Relaxed point defects in Zn4TeSe3 (R3m)

Each is one defect in a periodic cell, named by the atoms that it adds and removes. Nearby atoms may have rearranged, and its site needn't be the most stable one. Unless it was free, the lattice is the bulk crystal's, which may come from another functional.

Co in place of one Zn atom (CoSe21Te7Zn27, charge +3), relaxed in HSE06:
56
Lattice="-10.1742 -3.5244 0 -8.1393 7.0489 0 -2.0348 -1.1748 -13.2811" pbc="T T T"
Zn -10.08 -1.24 -13.191
Zn -14.308 -1.13 -13.172
Zn -6.082 -1.119 -13.206
Zn -8.207 2.172 -13.167
Zn -16.323 2.319 -13.206
Zn -12.206 2.321 -13.191
Se -10.149 5.865 -11.046
Se -14.219 -1.163 -10.797
Se -10.167 -1.166 -10.808
Se -6.088 -1.173 -10.817
Se -16.268 2.335 -10.815
Se -8.122 2.341 -10.796
Se -12.207 2.365 -10.806
Zn -10.133 -3.507 -10.083
Zn -4.072 0.02 -10.089
Zn -10.161 3.504 -10.081
Zn -16.26 0.003 -10.029
Zn -12.195 0.021 -10.026
Zn -8.127 -0.002 -10.029
Zn -14.24 3.538 -10.032
Se -4.03 -0.013 -7.652
Se -10.184 -3.532 -7.645
Se -12.206 0.023 -7.592
Se -8.129 0.001 -7.601
Se -14.234 3.542 -7.592
Se -6.087 3.525 -7.599
Se -10.168 3.553 -7.644
Zn -12.196 -2.327 -6.898
Zn -8.143 -2.343 -6.891
Zn -14.243 1.203 -6.854
Zn -10.162 1.2 -6.896
Zn -6.075 1.172 -6.902
Zn -12.188 4.716 -6.853
Zn -8.123 4.702 -6.904
Se -12.213 -2.326 -4.409
Se -8.13 -2.335 -4.391
Se -14.251 1.209 -4.372
Se -10.175 1.184 -4.417
Se -6.082 1.17 -4.434
Se -12.168 4.723 -4.369
Se -8.134 4.689 -4.418
Zn -10.171 -1.16 -3.776
Zn -16.303 2.375 -3.761
Zn -6.077 -1.15 -3.684
Zn -8.117 2.333 -3.736
Zn -12.193 2.372 -3.692
Zn -4.084 2.38 -3.704
Zn -10.121 5.916 -3.748
Te -8.199 2.296 -1.06
Te -10.201 -1.192 -0.968
Te -6.012 -1.207 -1.031
Te -12.205 2.383 -1.031
Te -4.072 2.406 -1.04
Te -16.455 2.293 -0.936
Te -9.909 6.02 -0.923
Co -10.06 -3.407 -0.02

Co in place of one Zn atom (CoSe21Te7Zn27, charge -3, atomic moments summing to 1.9 μB), relaxed in HSE06:
56
Lattice="-10.1742 -3.5244 0 -8.1393 7.0489 0 -2.0348 -1.1748 -13.2811" pbc="T T T"
Co -10.256 5.835 -13.101
Se -14.241 -1.164 -10.867
Se -10.157 -1.165 -10.864
Se -6.072 -1.158 -10.871
Se -16.28 2.361 -10.86
Se -12.214 2.379 -10.861
Se -8.153 2.36 -10.86
Se -10.145 5.897 -10.747
Zn -10.151 -3.495 -10.08
Zn -16.282 0.007 -10.108
Zn -12.199 0.019 -10.116
Zn -8.116 0.013 -10.114
Zn -4.038 0.024 -10.092
Zn -14.248 3.549 -10.109
Zn -10.175 3.555 -10.084
Se -12.209 0.004 -7.654
Se -8.126 -0.005 -7.654
Se -14.247 3.526 -7.651
Se -10.151 -3.518 -7.622
Se -4.071 0.009 -7.635
Se -10.175 3.51 -7.624
Se -6.11 3.527 -7.649
Zn -12.197 -2.337 -6.876
Zn -8.126 -2.337 -6.852
Zn -14.245 1.178 -6.87
Zn -10.165 1.163 -6.868
Zn -6.102 1.186 -6.866
Zn -12.208 4.707 -6.894
Zn -8.138 4.705 -6.86
Se -12.178 -2.358 -4.425
Se -8.133 -2.368 -4.403
Se -10.172 1.148 -4.409
Se -14.269 1.169 -4.41
Se -6.096 1.161 -4.408
Se -12.226 4.682 -4.437
Se -8.145 4.699 -4.409
Zn -12.213 2.331 -3.669
Zn -4.046 2.338 -3.662
Zn -10.198 5.864 -3.658
Zn -10.156 -1.176 -3.562
Zn -6.108 -1.183 -3.64
Zn -16.284 2.341 -3.556
Zn -8.14 2.349 -3.646
Te -10.12 5.91 -1.051
Te -10.185 -1.311 -0.966
Te -6.098 -1.186 -1.009
Te -12.211 2.349 -1.026
Te -8.148 2.342 -1.006
Te -16.402 2.404 -0.96
Te -4.076 2.356 -1.021
Zn -12.165 -0.014 -0.025
Zn -8.192 -0.027 -0.021
Zn -4.032 -0.016 -0.027
Zn -14.289 3.486 -0.02
Zn -10.185 3.581 -0.021
Zn -6.105 3.574 -0.018

Co in place of one Zn atom (CoSe21Te7Zn27, charge +2, atomic moments summing to 1.3 μB), relaxed in HSE06:
56
Lattice="-10.1742 -3.5244 0 -8.1393 7.0489 0 -2.0348 -1.1748 -13.2811" pbc="T T T"
Co -12.148 -4.667 -13.204
Zn -10.136 -1.255 -13.208
Zn -14.255 -1.155 -13.206
Zn -6.098 -1.135 -13.221
Zn -16.333 2.299 -13.227
Zn -8.204 2.255 -13.197
Zn -12.181 2.372 -13.216
Se -14.244 -1.173 -10.816
Se -10.184 -1.187 -10.819
Se -6.1 -1.169 -10.824
Se -16.292 2.34 -10.828
Se -8.151 2.338 -10.812
Se -12.21 2.361 -10.822
Se -10.17 5.877 -10.835
Zn -16.282 -0.002 -10.059
Zn -12.212 0.012 -10.063
Zn -8.143 -0.007 -10.055
Zn -4.069 0.007 -10.057
Zn -14.252 3.53 -10.068
Zn -10.178 3.53 -10.056
Zn -10.168 -3.525 -10.043
Se -10.175 -3.527 -7.611
Se -12.213 0.006 -7.628
Se -8.144 -0.006 -7.619
Se -4.072 -0.004 -7.621
Se -14.245 3.529 -7.626
Se -10.18 3.523 -7.623
Se -6.103 3.52 -7.622
Zn -12.213 -2.338 -6.9
Zn -8.138 -2.347 -6.881
Zn -14.245 1.186 -6.888
Zn -10.177 1.179 -6.892
Zn -6.104 1.175 -6.886
Zn -12.206 4.706 -6.875
Zn -8.139 4.696 -6.898
Se -12.216 -2.334 -4.435
Se -8.134 -2.347 -4.407
Se -14.242 1.189 -4.419
Se -10.179 1.174 -4.425
Se -6.1 1.174 -4.418
Se -12.192 4.71 -4.405
Se -8.138 4.692 -4.433
Zn -10.175 -1.167 -3.737
Zn -6.092 -1.164 -3.695
Zn -8.137 2.347 -3.723
Zn -16.284 2.355 -3.728
Zn -12.201 2.363 -3.7
Zn -4.075 2.37 -3.71
Zn -10.148 5.903 -3.736
Te -8.193 2.286 -1.054
Te -10.212 -1.201 -1.041
Te -6.048 -1.195 -1.035
Te -16.341 2.285 -1.041
Te -12.184 2.398 -1.035
Te -4.071 2.412 -1.044
Te -10.088 5.963 -1.034
